Relaxed surfaces of Ni3InSnS2 (R-3m)

Miller indices refer to the conventional cell with roughly a = 5.4 Å, c = 13.3 Å. A slab's termination, or an adsorbate's site, needn't be the most stable one. Unless it was free, the lattice is the bulk crystal's, which may come from another functional.

A (0001) slab (4 In, 12 Ni, 8 S and 4 Sn atoms), relaxed in RPBE:
28
Lattice="5.536 0 0 0 9.5886 0 0 0 23.4106" pbc="T T F"
In 0 0.023 6.888
S 0 3.213 7.929
S 2.768 7.972 7.9
Ni 0 1.612 9.469
Ni 1.345 3.965 9.514
Ni 4.191 3.965 9.514
Ni 2.768 6.444 9.502
Ni 1.403 8.782 9.457
Ni 4.133 8.782 9.457
Sn 2.768 1.611 9.593
Sn 0 6.377 9.57
S 2.768 4.801 10.918
S 0 9.579 10.917
In 0 3.193 11.719
In 2.768 7.994 11.692
S 2.768 1.608 12.493
S 0 6.386 12.492
Sn 2.768 4.809 13.841
Sn 0 9.576 13.818
Ni 0 4.743 13.909
Ni 1.423 7.221 13.897
Ni 4.113 7.221 13.897
Ni 2.768 9.575 13.941
Ni 1.365 2.404 13.954
Ni 4.171 2.404 13.954
S 0 3.215 15.511
S 2.768 7.974 15.481
In 2.768 1.575 16.522

A (0001) slab with CO added as an adsorbate (1 C, 4 In, 12 Ni, 1 O, 8 S and 4 Sn atoms), relaxed in RPBE with the first 17 atoms held:
30
Lattice="5.536 0 0 0 9.5886 0 0 0 23.4106" pbc="T T F"
In 0 0.023 5.638
S 2.768 7.972 6.65
S 0 3.213 6.679
Ni 0 1.612 8.219
Ni 1.403 8.782 8.207
Ni 4.133 8.782 8.207
Sn 2.768 1.611 8.343
Ni 1.345 3.965 8.264
Ni 4.191 3.965 8.264
Sn 0 6.377 8.32
Ni 2.768 6.444 8.252
S 2.768 4.801 9.668
S 0 9.579 9.667
In 2.768 7.994 10.442
In 0 3.193 10.469
S 2.768 1.608 11.243
S 0 6.386 11.242
Sn 0 0.019 12.496
Sn 2.768 4.782 12.564
Ni 2.768 9.511 12.625
Ni 1.353 2.428 12.675
Ni 4.183 2.428 12.675
Ni 0 4.868 12.914
Ni 1.334 7.17 12.889
Ni 4.202 7.17 12.887
C 0.001 6.409 14.216
S 0 3.115 14.292
S 2.768 8.086 14.294
In 2.767 1.584 15.308
O 0 6.408 15.403
